Relaxed structures from a DFT study of these cases:
- solid Rh(acac)(C2H4)2; molecular crystal, 4 formula units per primitive cell
- gaseous Rh(acac)(C2H4)2; 4 formula units per primitive cell

They can include metastable forms, forms that only their symmetry keeps from distorting, and reference structures, such as a clean host or a free molecule. Many lattices were held, and may come from another functional.

The crystal (RhC9H15O2), relaxed in rev-vdW-DF2 with the lattice free:
{"group": "Pnma", "cell": {"a": 7.589, "b": 14.158, "c": 8.92}, "sites": [["C", "4c", 0.087, 0.75, 0.1386], ["C", "8d", 0.0083, 0.644, 0.5568], ["C", "8d", 0.0136, 0.6611, 0.1063], ["C", "8d", 0.1056, 0.6456, 0.6909], ["C", "8d", 0.1121, 0.5731, 0.1497], ["H", "4c", 0.2134, 0.75, 0.1971], ["H", "8d", 0.0219, 0.5229, 0.2046], ["H", "8d", 0.0382, 0.5918, 0.4699], ["H", "8d", 0.0475, 0.6757, 0.7925], ["H", "8d", 0.125, 0.1735, 0.4468], ["H", "8d", 0.1611, 0.5374, 0.0479], ["H", "8d", 0.2128, 0.5952, 0.7095], ["H", "8d", 0.2232, 0.5884, 0.2247], ["O", "8d", 0.135, 0.1463, 0.9607], ["Rh", "4c", 0.2051, 0.75, 0.5433]]}

A free molecule (9 C, 15 H, 2 O and 1 Rh atoms), relaxed in rev-vdW-DF2:
27
pbc="F F F"
H 1.585 -0.541 2.905
H 0.913 -2.734 3.088
H 0.735 -3.552 1.503
H -0.709 -3.036 2.386
H 2.441 1.589 3.06
H 2.809 2.319 1.465
H 1.365 2.835 2.348
H 0.923 2.012 -2.172
H -0.136 1.173 -3.428
H -1.119 2.742 -0.922
H -2.19 1.907 -2.171
H -0.555 -2.17 -2.145
H -0.857 -0.867 -3.415
H -2.596 -1.441 -0.895
H -2.911 -0.133 -2.158
O -0.317 -1.442 0.324
O 0.66 1.325 0.306
C 1.07 -0.365 1.961
C 0.354 -1.447 1.423
C 1.19 0.92 1.408
C 0.333 -2.764 2.158
C 2.004 1.966 2.127
C -0.054 1.587 -2.42
C -1.199 1.996 -1.719
C -1.048 -1.229 -2.402
C -2.194 -0.819 -1.701
Rh -0.498 0.17 -0.913
